Relaxed point defects in Nb2O5 (C2/m)

Each is one defect in a periodic cell, named by the atoms that it adds and removes. Nearby atoms may have rearranged, and its site needn't be the most stable one. Unless it was free, the lattice is the bulk crystal's, which may come from another functional.

V in place of one Nb atom (Nb47O120V, charge +2), loosely relaxed in r2SCAN:
168
Lattice="0 11.3991 0 -14.3761 5.6996 0.0047 4.2024 5.6996 14.4938" pbc="T T T"
O -3.081 1.92 0.817
O -1.041 3.812 0.842
O -3.085 5.709 0.817
O -1.041 7.604 0.838
O -3.076 9.51 0.834
O -1.019 11.408 0.821
O -7.139 5.694 0.888
O -7.13 9.501 0.909
O -7.127 13.295 0.9
O -11.405 5.703 1.07
O -11.396 9.505 1.068
O -11.396 13.303 1.073
O -9.052 7.605 1.163
O -9.033 11.406 1.232
O -9.051 15.204 1.156
O -13.117 7.608 1.316
O -5.023 7.599 1.349
O -13.119 11.405 1.307
O -13.116 15.199 1.328
Nb -6.963 3.786 1.439
O -5.023 3.816 1.361
Nb -10.829 7.606 1.434
Nb -6.966 7.591 1.439
Nb -6.908 11.396 1.445
O -5.002 11.409 1.395
Nb -10.826 15.201 1.432
Nb -3.112 3.81 1.461
Nb -3.116 7.619 1.454
Nb -13.646 9.509 1.485
Nb -10.814 11.404 1.454
Nb -3.057 11.424 1.484
Nb -13.649 13.299 1.487
Nb -13.63 17.104 1.498
O -2.809 3.8 3.214
O -10.957 7.603 3.249
O -7.198 7.556 3.217
O -2.816 7.618 3.21
O -2.676 11.475 3.189
O -7.21 15.132 3.219
O 0.565 3.821 3.274
O 0.535 7.58 3.275
O -10.988 11.406 3.266
O -7.12 11.392 3.252
O 0.568 11.408 3.28
O -10.937 15.213 3.251
O -5.07 7.512 4.923
O -4.438 10.589 4.935
O -5.059 15.397 4.917
O -11.49 9.503 5.147
O -7.03 9.485 5.137
O -3.291 9.693 5.086
O -6.64 13.151 5.127
O -3.331 13.196 5.091
O -11.525 13.314 5.14
O -7.212 5.616 5.221
O -2.847 5.716 5.228
O 1.085 5.715 5.216
O 1.211 9.531 5.163
O 1.209 13.279 5.165
O -11.369 17.088 5.187
Nb -6.988 7.456 5.325
Nb -10.862 7.6 5.317
O -9.047 7.671 5.345
Nb -7.305 11.292 5.308
O -9.013 14.942 5.335
Nb -6.931 15.019 5.307
Nb -10.829 15.168 5.311
O -1.197 3.542 5.434
Nb 0.602 3.754 5.386
Nb -3.245 7.556 5.354
Nb 0.568 7.686 5.381
O -1.229 7.996 5.42
Nb -11.089 11.408 5.351
Nb 0.653 11.406 5.407
O -9.168 11.47 5.376
Nb -3.243 15.223 5.379
O -1.191 11.403 5.476
V -3.024 11.585 5.514
O -6.795 7.599 7.23
O -3.403 7.643 7.233
O 0.879 7.609 7.246
O -11.197 11.409 7.216
O -6.848 11.37 7.19
O -3.261 11.544 7.194
O -6.816 15.082 7.223
O -3.397 15.148 7.242
O -11.125 15.187 7.199
O -11.144 19.034 7.209
O 0.919 3.8 7.252
O 0.963 11.408 7.256
O -9.064 11.404 8.966
O -9.045 15.22 9.025
O -9.041 19.015 9.018
Nb -6.972 7.545 9.136
Nb -6.982 11.342 9.085
O -1.095 11.41 9.136
Nb -6.982 15.121 9.134
Nb -10.844 15.212 9.101
O -1.122 15.242 9.149
Nb -10.84 19.017 9.103
O -1.13 7.613 9.179
Nb 0.663 7.614 9.182
Nb -3.242 7.679 9.179
Nb -10.85 11.414 9.153
Nb 0.695 11.415 9.198
Nb -3.203 11.486 9.219
Nb 0.67 15.217 9.18
Nb -3.236 15.267 9.212
O 1.23 5.716 9.322
O -11.378 9.517 9.302
O -2.965 9.547 9.251
O 1.242 9.51 9.313
O -11.38 13.309 9.289
O 1.239 13.315 9.321
O -11.365 17.113 9.288
O -7.14 17.078 9.349
O -2.999 17.131 9.259
O -7.167 9.495 9.401
O -5.086 11.446 9.417
O -7.201 13.27 9.424
O -2.914 13.338 9.368
O -5.105 15.179 9.543
O -5.103 7.641 9.565
O -10.748 11.413 11.224
O -10.766 15.201 11.218
O -10.761 19.011 11.22
O -2.994 7.61 11.287
O 0.804 7.619 11.251
O -7.338 11.383 11.299
O -3.018 11.382 11.283
O 0.813 11.41 11.255
O -7.357 15.216 11.313
O 0.791 15.206 11.254
O -2.996 15.254 11.301
O -7.369 18.97 11.312
Nb 3.484 5.708 13.025
Nb 3.479 9.508 13.009
Nb -7.052 11.398 13.045
Nb 3.48 13.307 13.01
Nb 0.671 7.606 13.064
Nb -3.205 11.397 13.083
Nb 0.669 11.409 13.071
Nb -7.051 15.205 13.059
Nb -3.2 15.207 13.088
Nb 0.669 15.214 13.068
Nb -7.05 18.994 13.056
Nb -3.197 18.998 13.071
O 2.962 7.606 13.195
O -5.136 11.399 13.188
O 2.958 11.408 13.191
O -5.137 15.204 13.184
O 2.959 15.209 13.191
O -5.138 18.995 13.168
O -1.107 7.593 13.334
O -1.112 11.401 13.32
O -1.108 15.208 13.345
O 1.237 9.509 13.439
O 1.234 13.31 13.446
O 1.247 17.109 13.427
O -3.014 9.496 13.619
O -3.017 13.299 13.612
O -9.117 11.4 13.652
O -7.081 13.301 13.685
O -9.126 15.207 13.657
O -7.071 17.102 13.707
O -3.015 17.102 13.651
O -9.126 19.004 13.661
O -7.08 20.898 13.689

V in place of one Nb atom (Nb47O120V, charge +4), loosely relaxed in r2SCAN:
168
Lattice="0 11.3991 0 -14.3761 5.6996 0.0047 4.2024 5.6996 14.4938" pbc="T T T"
O -3.145 9.464 0.743
O -3.114 1.886 0.833
O -1.068 3.791 0.842
O -3.092 5.699 0.849
O -1.07 7.613 0.837
O -7.168 5.708 0.901
O -7.127 9.521 0.892
O -1.063 11.394 0.885
O -7.122 13.296 0.907
O -11.422 5.704 1.093
O -11.429 9.501 1.091
O -11.427 13.308 1.085
O -9.062 7.624 1.162
O -9.089 11.399 1.199
O -9.059 15.186 1.167
O -13.137 11.404 1.293
Nb -3.202 11.366 1.286
O -5.036 3.812 1.364
O -13.139 7.597 1.363
Nb -10.841 7.603 1.446
Nb -6.988 7.627 1.45
O -5.039 7.586 1.367
O -5.026 11.381 1.436
O -13.137 15.209 1.358
Nb -10.838 15.205 1.446
Nb -6.979 3.794 1.454
Nb -3.128 3.789 1.472
Nb -3.137 7.592 1.451
Nb -13.669 9.5 1.482
Nb -10.893 11.405 1.475
Nb -7.092 11.417 1.458
Nb -13.668 13.308 1.474
Nb -13.678 17.101 1.561
O -2.821 3.74 3.222
O -7.211 7.657 3.231
O -2.82 7.673 3.214
O -2.744 10.977 3.166
O -7.195 11.425 3.245
O -7.211 15.171 3.236
O 0.547 3.853 3.272
O -10.932 7.581 3.264
O 0.559 7.562 3.265
O -10.999 11.416 3.275
O 0.438 11.404 3.335
O -10.937 15.228 3.265
O -3.893 10.534 3.945
O -5.014 7.421 4.887
O -5.036 15.391 4.913
O -11.483 9.508 5.143
O 1.238 9.538 5.145
O -6.637 9.624 5.133
O -3.368 9.841 5.076
O -3.382 13.054 5.072
O -6.65 13.167 5.138
O -11.479 13.316 5.148
O 1.256 13.294 5.139
O 1.109 5.714 5.227
O -11.36 17.111 5.201
O -2.82 5.621 5.325
O -7.172 5.684 5.256
Nb -3.174 7.42 5.322
Nb -6.91 7.529 5.314
Nb -10.787 7.659 5.319
O -8.978 7.848 5.335
O -8.985 14.974 5.344
Nb -6.904 15.072 5.321
Nb -10.795 15.173 5.32
O -1.191 3.468 5.417
Nb 0.606 3.752 5.363
Nb 0.606 7.682 5.356
O -1.198 7.959 5.371
O -9.154 11.328 5.364
Nb -7.28 11.333 5.37
Nb -11.068 11.41 5.394
Nb 0.81 11.424 5.445
Nb -3.24 15.061 5.403
V -2.855 11.547 5.699
O -1.14 11.523 5.654
O 0.92 3.793 7.228
O 0.885 7.628 7.227
O -6.802 7.703 7.218
O -3.358 7.807 7.155
O -11.165 11.421 7.24
O -3.418 15.006 7.231
O -6.809 15.089 7.227
O -11.115 15.196 7.202
O -11.108 19.015 7.199
O -6.892 11.415 7.254
O 1.021 11.404 7.268
O -3.323 11.492 7.273
O -9.061 11.43 9.035
O -9.044 15.237 9.04
O -3.041 17.137 9.03
O -9.036 19.023 9.034
Nb -6.968 7.59 9.125
Nb -3.23 7.699 9.116
O -1.103 11.434 9.072
Nb -10.845 15.219 9.105
Nb -6.987 15.159 9.141
Nb 0.665 15.223 9.146
Nb -10.834 19.02 9.103
O -1.13 7.592 9.185
Nb 0.665 7.615 9.152
O -2.933 9.565 9.231
Nb -10.848 11.42 9.196
Nb -6.989 11.377 9.155
Nb 0.679 11.422 9.234
Nb -3.243 15.274 9.224
O -1.128 15.265 9.158
O 1.237 5.718 9.292
O -11.377 9.517 9.289
O 1.231 9.511 9.314
O -11.389 13.316 9.293
O -2.923 13.333 9.303
O 1.232 13.318 9.314
O -11.373 17.115 9.309
O -7.117 17.111 9.32
O -7.171 9.52 9.443
Nb -3.205 11.482 9.416
O -5.085 7.676 9.504
O -5.088 11.443 9.499
O -7.181 13.302 9.462
O -5.106 15.198 9.547
O -3.023 7.582 11.24
O 0.808 7.577 11.236
O -10.782 15.178 11.226
O 0.816 15.234 11.218
O -10.776 19.017 11.221
O -10.771 11.408 11.26
O -7.37 11.407 11.339
O 0.739 11.393 11.26
O -7.365 15.255 11.318
O -3.012 15.29 11.273
O -7.346 18.975 11.309
O -2.943 11.4 11.358
Nb 0.655 7.612 13.034
Nb 3.464 9.493 13.013
Nb 3.468 13.296 13.007
Nb 0.649 15.171 13.018
Nb -3.203 19.001 13.028
Nb 3.475 5.695 13.06
Nb -7.082 11.405 13.082
Nb 0.644 11.389 13.083
Nb -7.067 15.216 13.061
Nb -3.216 15.224 13.071
Nb -7.052 18.998 13.054
O 2.919 7.583 13.216
O -5.143 11.404 13.194
Nb -3.234 11.405 13.178
O 2.944 11.394 13.19
O -5.144 15.2 13.178
O 2.924 15.206 13.199
O -5.14 19 13.175
O -1.123 7.605 13.313
O -1.128 15.186 13.295
O 1.217 9.495 13.445
O -1.121 11.399 13.387
O 1.217 13.285 13.422
O 1.167 17.091 13.536
O -3.029 9.493 13.628
O -3.031 13.318 13.629
O -3.03 17.111 13.625
O -9.138 11.401 13.687
O -7.089 13.306 13.705
O -9.141 15.183 13.665
O -7.092 17.103 13.704
O -9.139 19.014 13.66
O -7.086 20.903 13.705

V in place of one Nb atom (Nb47O120V, charge +1, atomic moments summing to 0.8 μB), loosely relaxed in r2SCAN:
168
Lattice="0 11.3991 0 -14.3761 5.6996 0.0047 4.2024 5.6996 14.4938" pbc="T T T"
O -3.082 1.902 0.823
O -1.041 3.8 0.847
O -3.085 5.7 0.833
O -1.041 7.592 0.85
O -3.083 9.498 0.827
O -1.042 11.395 0.847
O -7.147 5.694 0.872
O -7.147 9.491 0.887
O -7.146 13.296 0.883
O -11.404 5.692 1.065
O -11.399 9.493 1.063
O -11.398 13.292 1.063
O -9.06 7.594 1.156
O -9.048 11.396 1.178
O -9.058 15.199 1.159
O -5.021 3.801 1.347
O -13.121 7.592 1.309
O -13.118 11.393 1.307
O -5.016 11.398 1.315
O -13.121 15.194 1.311
Nb -6.966 3.79 1.425
Nb -10.835 7.592 1.437
Nb -6.97 7.591 1.427
O -5.023 7.595 1.355
Nb -10.824 11.392 1.436
Nb -6.938 11.392 1.414
Nb -10.834 15.192 1.438
Nb -3.112 3.797 1.452
Nb -3.114 7.609 1.452
Nb -13.644 9.495 1.486
Nb -3.092 11.404 1.49
Nb -13.643 13.29 1.487
Nb -13.646 17.093 1.485
O -2.799 3.774 3.205
O -10.96 7.587 3.249
O -7.206 7.56 3.201
O -2.801 7.661 3.207
O -7.123 11.382 3.203
O -2.829 11.425 3.225
O -10.958 15.187 3.25
O -7.193 15.186 3.2
O 0.587 3.793 3.271
O 0.591 7.588 3.273
O -10.959 11.389 3.251
O 0.563 11.393 3.272
O -5.079 7.649 4.934
O -5.057 15.093 4.927
O -4.945 11.385 5.043
O -7.11 5.653 5.138
O -3.111 5.747 5.131
O -7.059 9.472 5.092
O -7.178 13.245 5.106
O 1.172 5.686 5.187
O -11.428 9.48 5.163
O 1.175 9.49 5.183
O -3.165 9.654 5.173
O -3.078 13.214 5.179
O -11.4 13.28 5.173
O 1.169 13.272 5.187
O -11.428 17.084 5.165
Nb -6.987 7.515 5.327
Nb -10.872 7.573 5.327
Nb -10.823 11.372 5.316
Nb -6.874 11.353 5.3
Nb -6.922 15.117 5.315
Nb -10.846 15.185 5.325
O -1.159 3.728 5.439
Nb 0.665 3.778 5.398
O -9.052 7.612 5.358
O -1.161 7.648 5.438
Nb 0.666 7.584 5.398
Nb -3.201 7.773 5.353
O -9.02 11.319 5.365
Nb 0.598 11.373 5.384
O -9.042 15.199 5.369
Nb -3.188 15.326 5.353
O -1.228 11.342 5.451
V -3.152 11.563 5.5
O -6.813 7.583 7.232
O -3.369 7.64 7.235
O -11.149 11.386 7.214
O -6.803 11.376 7.223
O -3.313 11.481 7.187
O -6.784 15.145 7.232
O -11.156 15.193 7.221
O -3.372 15.223 7.24
O -11.151 18.991 7.22
O 0.946 3.796 7.27
O 0.947 7.588 7.27
O 0.933 11.392 7.254
O -9.047 11.403 9.012
O -9.039 15.195 9.01
O -9.043 19.005 9.02
Nb -6.974 7.566 9.142
Nb -10.854 11.399 9.092
Nb -6.998 11.366 9.117
O -1.107 11.41 9.145
Nb -10.842 15.197 9.099
Nb -6.972 15.16 9.134
Nb -10.844 18.999 9.108
Nb -3.224 7.63 9.167
O -1.114 7.604 9.159
Nb 0.681 7.603 9.188
Nb -3.216 11.437 9.229
Nb 0.686 11.401 9.168
Nb -3.229 15.234 9.171
O -1.115 15.219 9.156
Nb 0.679 15.2 9.188
O 1.24 5.7 9.342
O -11.373 9.498 9.311
O -2.959 9.527 9.272
O 1.24 9.499 9.331
O -11.372 13.297 9.31
O -2.952 13.319 9.307
O 1.239 13.3 9.33
O -11.369 17.098 9.306
O -2.973 17.121 9.322
O -7.155 9.49 9.407
O -7.155 13.281 9.416
O -7.156 17.083 9.389
O -5.098 7.612 9.534
O -5.089 11.41 9.476
O -5.098 15.201 9.546
O -10.751 11.393 11.223
O -10.754 15.198 11.227
O -10.758 18.993 11.23
O -2.996 7.635 11.283
O 0.801 7.609 11.262
O -7.354 11.385 11.311
O -3.007 11.403 11.283
O 0.8 11.399 11.256
O -7.373 15.196 11.312
O -2.991 15.2 11.287
O 0.798 15.184 11.263
O -7.373 18.98 11.313
Nb 3.472 5.695 13.006
Nb 3.475 9.496 13.012
Nb 3.475 13.294 13.017
Nb 0.666 7.595 13.072
Nb -7.062 11.39 13.057
Nb -3.209 11.398 13.082
Nb 0.665 11.397 13.063
Nb -7.057 15.191 13.055
Nb -3.204 15.198 13.065
Nb 0.665 15.199 13.074
Nb -7.056 18.989 13.057
Nb -3.203 19 13.062
O 2.957 7.597 13.198
O -5.144 11.391 13.172
O 2.95 11.396 13.199
O -5.147 15.189 13.16
O 2.956 15.193 13.201
O -5.147 18.993 13.16
O -1.114 7.592 13.333
O -1.116 11.394 13.326
O -1.114 15.193 13.339
O 1.232 9.498 13.45
O 1.243 17.096 13.421
O 1.232 13.296 13.453
O -3.023 9.497 13.607
O -3.024 13.293 13.606
O -3.026 17.096 13.6
O -9.13 11.391 13.66
O -7.086 13.29 13.686
O -9.129 15.194 13.66
O -7.079 17.091 13.694
O -9.129 18.991 13.661
O -7.086 20.89 13.688

V in place of one Nb atom (Nb47O120V, charge +3, atomic moments summing to 0.8 μB), loosely relaxed in r2SCAN:
168
Lattice="0 11.3991 0 -14.3761 5.6996 0.0047 4.2024 5.6996 14.4938" pbc="T T T"
O -3.087 1.912 0.822
O -1.04 3.813 0.846
O -3.084 5.713 0.834
O -1.042 7.608 0.846
O -3.083 9.503 0.82
O -1.024 11.408 0.831
O -7.146 5.704 0.871
O -7.132 9.507 0.885
O -7.131 13.301 0.888
O -11.406 5.708 1.08
O -11.394 9.508 1.077
O -11.394 13.308 1.078
O -9.048 7.609 1.16
O -9.037 11.406 1.239
O -9.05 15.212 1.159
O -13.114 7.612 1.333
O -5.024 7.6 1.34
O -13.118 11.408 1.31
O -13.115 15.204 1.336
Nb -6.965 3.79 1.442
O -5.028 3.823 1.351
Nb -10.826 7.609 1.442
Nb -6.967 7.609 1.438
Nb -6.925 11.403 1.442
O -5.008 11.404 1.37
Nb -10.826 15.206 1.443
Nb -3.112 3.801 1.459
Nb -3.116 7.619 1.455
Nb -13.646 9.514 1.493
Nb -10.82 11.409 1.466
Nb -3.07 11.406 1.476
Nb -13.647 13.302 1.493
Nb -13.635 17.107 1.514
O -2.819 3.758 3.211
O -7.182 7.604 3.22
O -2.834 7.661 3.221
O -7.117 11.397 3.247
O -2.723 11.381 3.2
O -7.204 15.162 3.224
O 0.555 3.837 3.283
O -10.938 7.598 3.259
O 0.539 7.58 3.282
O -10.997 11.415 3.278
O 0.54 11.407 3.294
O -10.937 15.219 3.262
O -4.372 10.4 4.815
O -5.033 7.42 4.926
O -5.065 15.448 4.926
O -3.415 13.155 5.04
O -6.668 13.179 5.125
O -11.548 13.321 5.148
O -2.714 5.605 5.206
O -7.244 5.655 5.236
O 1.06 5.714 5.235
O -11.504 9.505 5.152
O -6.899 9.548 5.164
O 1.207 9.54 5.167
O -3.328 9.67 5.165
O 1.239 13.283 5.156
O -11.368 17.097 5.203
Nb -6.946 7.496 5.318
Nb -10.83 7.626 5.323
O -9.019 7.754 5.346
Nb -7.343 11.339 5.311
O -9.014 14.939 5.343
Nb -6.94 15.067 5.318
Nb -10.827 15.168 5.321
O -1.205 3.419 5.436
Nb 0.576 3.736 5.386
Nb -3.185 7.377 5.353
Nb 0.563 7.692 5.386
O -1.242 8.013 5.395
Nb -11.128 11.409 5.364
O -9.197 11.448 5.375
Nb 0.719 11.421 5.426
Nb -3.267 15.125 5.383
O -1.176 11.494 5.5
V -2.936 11.6 5.53
O -3.309 11.523 7.131
O -6.78 7.628 7.228
O -3.379 7.59 7.194
O -11.204 11.418 7.225
O -6.866 11.419 7.196
O -6.809 15.097 7.229
O -3.427 15.119 7.222
O -11.126 15.188 7.206
O -11.132 19.032 7.211
O 0.888 3.799 7.253
O 0.836 7.621 7.251
O 0.949 11.413 7.263
O -2.984 9.55 9.033
O -9.063 11.416 8.981
O -9.038 15.23 9.033
O -9.033 19.01 9.029
Nb -6.97 7.573 9.128
Nb -6.994 11.369 9.084
Nb -6.977 15.145 9.14
Nb -10.838 15.214 9.108
O -3.035 17.121 9.121
Nb -10.835 19.018 9.106
O -1.134 7.61 9.245
Nb 0.662 7.616 9.195
Nb -3.237 7.674 9.182
Nb -10.852 11.417 9.163
O -1.102 11.397 9.154
Nb 0.689 11.415 9.23
O -2.936 13.306 9.165
O -1.129 15.239 9.202
Nb 0.666 15.215 9.181
Nb -3.237 15.251 9.219
O 1.229 5.718 9.318
O -11.383 9.518 9.297
O 1.242 9.513 9.314
Nb -3.21 11.459 9.339
O -11.387 13.314 9.291
O 1.237 13.314 9.318
O -11.369 17.115 9.289
O -7.105 17.094 9.346
O -7.168 9.513 9.393
O -5.088 11.436 9.436
O -7.19 13.285 9.437
O -5.092 7.676 9.556
O -5.1 15.161 9.563
O -10.755 11.415 11.231
O -10.767 15.204 11.223
O -10.764 19.014 11.222
O -3.01 7.629 11.26
O 0.83 7.623 11.257
O -7.344 11.389 11.31
O -2.994 11.371 11.292
O 0.811 11.411 11.266
O -7.357 15.234 11.319
O -2.998 15.217 11.274
O 0.815 15.204 11.251
O -7.353 18.982 11.315
Nb 3.481 5.71 13.032
Nb 3.481 9.511 13.014
Nb 3.482 13.308 13.013
Nb 0.671 7.607 13.068
Nb -7.07 11.403 13.054
Nb -3.22 11.399 13.13
Nb 0.667 11.409 13.088
Nb -7.052 15.212 13.064
Nb -3.2 15.21 13.076
Nb 0.67 15.212 13.061
Nb -7.05 18.999 13.06
Nb -3.199 19.001 13.06
O 2.963 7.609 13.206
O -5.128 11.405 13.178
O 2.957 11.409 13.198
O -5.13 15.204 13.173
O 2.959 15.21 13.199
O -5.13 19.005 13.17
O -1.113 7.598 13.312
O -1.114 11.405 13.323
O -1.112 15.211 13.321
O 1.245 17.109 13.43
O 1.234 9.51 13.453
O 1.233 13.309 13.452
O -3.018 9.498 13.617
O -3.018 13.304 13.606
O -3.025 17.107 13.627
O -9.118 11.405 13.66
O -7.072 13.305 13.689
O -9.122 15.207 13.663
O -7.062 17.107 13.713
O -9.122 19.009 13.662
O -7.07 20.906 13.694

V in place of one Nb atom (Nb47O120V, charge -2), loosely relaxed in r2SCAN:
168
Lattice="0 11.3991 0 -14.3761 5.6996 0.0047 4.2024 5.6996 14.4938" pbc="T T T"
O -3.092 1.911 0.795
O -1.056 3.798 0.837
O -3.086 5.7 0.751
O -1.055 7.601 0.837
O -3.093 9.49 0.795
O -1.05 11.399 0.848
O -7.117 5.7 0.857
O -7.155 9.499 0.879
O -7.155 13.3 0.879
O -11.41 5.699 1.062
O -9.073 7.584 1.141
O -11.412 9.497 1.054
O -11.411 13.3 1.054
O -9.073 15.216 1.14
O -9.075 11.4 1.162
O -5.054 3.797 1.331
O -13.13 7.6 1.299
O -5.055 7.605 1.331
O -13.134 11.4 1.291
O -5.048 11.401 1.315
O -13.13 15.2 1.3
Nb -6.99 3.799 1.417
Nb -3.144 3.824 1.396
Nb -10.851 7.598 1.433
Nb -6.991 7.602 1.417
Nb -3.145 7.576 1.396
Nb -10.855 11.399 1.431
Nb -6.987 11.4 1.415
Nb -3.133 11.4 1.407
Nb -10.851 15.2 1.433
Nb -13.661 9.499 1.472
Nb -13.661 13.299 1.473
Nb -13.657 17.098 1.502
O -2.823 3.841 3.147
O -2.823 7.558 3.147
O -10.958 7.597 3.246
O -7.214 7.595 3.2
O -10.975 11.399 3.243
O -7.189 11.4 3.2
O -2.819 11.401 3.154
O -10.957 15.199 3.246
O -7.214 15.203 3.2
O 0.583 3.802 3.262
O 0.582 7.6 3.263
O 0.578 11.4 3.284
O -5.083 7.601 4.92
O -5.075 11.4 4.949
O -5.082 15.198 4.921
O -3.015 9.505 5.045
O -3.015 13.297 5.047
O -3.016 5.701 5.104
O -7.209 5.698 5.164
O 1.196 5.7 5.185
O -11.415 9.499 5.157
O -7.208 9.499 5.161
O 1.2 9.503 5.192
O -11.416 13.3 5.157
O -7.207 13.297 5.162
O 1.201 13.296 5.191
O -11.416 17.099 5.168
Nb -10.864 7.601 5.328
Nb -6.953 7.591 5.312
Nb -3.204 7.609 5.331
Nb -10.863 11.401 5.325
Nb -6.946 11.391 5.308
Nb -3.188 11.404 5.348
Nb -10.864 15.2 5.329
Nb -6.953 15.191 5.312
Nb -3.203 15.2 5.332
Nb 0.671 3.797 5.397
O -9.063 7.603 5.375
Nb 0.671 7.602 5.398
O -9.061 11.401 5.358
O -9.063 15.198 5.375
O -1.138 3.791 5.465
O -1.138 7.607 5.467
O -1.132 11.399 5.492
Nb 0.682 11.399 5.466
O -6.774 7.6 7.237
O -3.397 7.628 7.227
O -11.135 11.399 7.227
O -6.771 11.398 7.243
O -3.374 11.4 7.245
O -11.158 15.207 7.23
O -6.774 15.198 7.238
O -3.396 15.174 7.228
O -11.158 18.989 7.23
O 0.974 3.791 7.271
O 0.975 7.608 7.271
O 0.946 11.4 7.334
O -9.025 11.399 9.027
O -9.034 15.193 9.006
O -9.033 19.005 9.006
Nb -6.963 7.595 9.132
O -1.11 7.597 9.13
Nb -10.836 11.399 9.11
Nb -6.962 11.396 9.13
Nb -10.84 15.2 9.108
Nb -6.963 15.196 9.132
O -1.11 15.197 9.13
Nb -10.84 18.999 9.108
Nb -3.214 7.611 9.153
Nb 0.693 7.598 9.184
Nb -3.217 11.408 9.177
O -1.1 11.398 9.202
Nb -3.214 15.207 9.154
Nb 0.692 15.197 9.184
O 1.256 5.699 9.319
O -11.36 9.5 9.312
O -2.962 9.501 9.317
Nb 0.694 11.398 9.292
O -11.36 13.297 9.313
O -2.963 13.301 9.316
O -11.364 17.098 9.339
O -2.964 17.101 9.284
O -7.142 9.499 9.403
O 1.252 9.494 9.368
O -7.143 13.298 9.402
O 1.252 13.305 9.368
O -7.159 17.098 9.401
O -5.089 7.594 9.544
O -5.09 15.203 9.544
O -5.08 11.399 9.577
O 0.797 7.581 11.248
O -10.759 11.398 11.231
O -10.752 15.192 11.223
O 0.796 15.219 11.248
O -10.751 19.003 11.223
O -2.993 7.588 11.274
O -7.357 11.399 11.318
O -2.916 11.4 11.289
O -7.37 15.198 11.311
O -2.993 15.211 11.274
O -7.37 18.999 11.311
O 0.803 11.399 11.366
Nb 3.469 5.7 13.021
Nb 3.443 9.517 13.009
Nb 3.443 13.283 13.008
Nb 0.671 7.631 13.063
Nb -7.017 11.398 13.056
O -5.095 11.397 13.118
Nb -3.14 11.398 13.065
V 0.692 11.4 13.071
Nb -7.059 15.197 13.058
Nb -3.192 15.198 13.056
Nb 0.67 15.166 13.063
Nb -7.059 18.999 13.058
Nb -3.193 18.997 13.056
O 2.943 7.604 13.206
O 2.936 11.399 13.203
O -5.146 15.183 13.157
O 2.942 15.193 13.205
O -5.146 19.01 13.157
O -1.116 7.594 13.323
O -0.955 11.399 13.317
O -1.117 15.201 13.323
O 1.206 9.551 13.402
O 1.207 13.251 13.403
O 1.221 17.099 13.443
O -3.005 9.5 13.599
O -9.13 11.4 13.648
O -3.007 13.297 13.599
O -3.055 17.098 13.605
O -7.09 13.292 13.689
O -9.147 15.201 13.651
O -7.093 17.098 13.685
O -9.147 18.998 13.652
O -7.089 20.903 13.689
